Relaxed structures from a DFT study of the etch step (*Si)2(*SiH)SiF + HF(g) → (*Si)(*SiH)SiF2 + *SiH (HF breaking the Si-Si back bond; biaxially strained by +2%) on Si(100)-(2×1), with one H on each dimer atom

They can include metastable forms, forms that only their symmetry keeps from distorting, and reference structures, such as a clean host or a free molecule. Many lattices were held, and may come from another functional. Learned potentials proposed many of the starting structures, and made any amorphous part.

A slab (2 F, 24 H and 56 Si atoms), relaxed in r2SCAN+rVV10 with the first 32 atoms held:
82
Lattice="11.089 0 0 0 11.089 0 0 0 25" pbc="T T F"
H 0.822 0.822 6.005
H 6.364 0.82 6
H 1.95 1.95 6.005
H 7.497 1.953 6
H 3.594 3.594 6.005
H 9.136 3.592 6
H 4.723 4.723 6.005
H 10.269 4.725 6
H 0.82 6.364 6
H 6.366 6.366 6.005
H 1.953 7.497 6
H 7.495 7.495 6.005
H 3.592 9.136 6
H 9.139 9.139 6.005
H 4.725 10.269 6
H 10.267 10.267 6.005
Si 0 0 6.928
Si 5.545 0 6.928
Si 2.772 2.772 6.928
Si 8.317 2.772 6.928
Si 0 5.545 6.928
Si 5.545 5.545 6.928
Si 2.772 8.317 6.928
Si 8.317 8.317 6.928
Si 4.158 1.386 8.287
Si 9.703 1.386 8.287
Si 1.386 4.158 8.287
Si 6.931 4.158 8.287
Si 4.158 6.931 8.287
Si 9.703 6.931 8.287
Si 1.386 9.703 8.287
Si 6.931 9.703 8.287
Si 8.294 0.023 9.62
Si 5.571 2.747 9.618
Si 11.064 2.798 9.619
Si 8.336 5.522 9.619
Si 2.749 5.568 9.62
Si 0.023 8.294 9.619
Si 5.52 8.34 9.62
Si 2.795 11.067 9.618
Si 1.385 1.387 10.863
Si 4.16 4.157 10.861
Si 6.928 6.932 10.869
Si 9.702 9.7 10.867
Si 6.933 1.385 11.046
Si 9.699 4.162 11.043
Si 1.384 6.93 11.045
Si 4.157 9.705 11.043
Si 2.779 2.769 12.149
Si 11.088 0.001 12.152
Si 5.544 5.537 12.157
Si 8.321 8.312 12.16
Si 8.319 2.773 12.43
Si 11.08 5.55 12.428
Si 2.766 8.324 12.424
Si 5.547 11.085 12.429
Si 9.792 1.302 13.637
Si 4.075 1.466 13.636
Si 1.455 4.064 13.618
Si 6.852 4.245 13.644
Si 4.247 6.862 13.633
Si 7.02 9.615 13.636
Si 1.295 9.791 13.637
Si 9.62 7.018 13.653
Si 2.241 0.53 14.822
Si 0.534 2.239 14.828
Si 5.025 3.291 14.822
Si 3.31 4.997 14.759
Si 7.793 6.073 14.838
Si 6.085 7.784 14.83
Si 10.557 8.852 14.835
Si 8.85 10.561 14.824
H 2.6 0.173 16.227
H 0.185 2.6 16.231
H 5.339 2.969 16.246
F 0.234 5.663 16.227
H 8.138 5.716 16.244
H 5.715 8.143 16.23
H 10.913 8.52 16.243
H 8.489 10.921 16.226
F 2.85 5.387 16.295
H 1.143 5.597 16.44
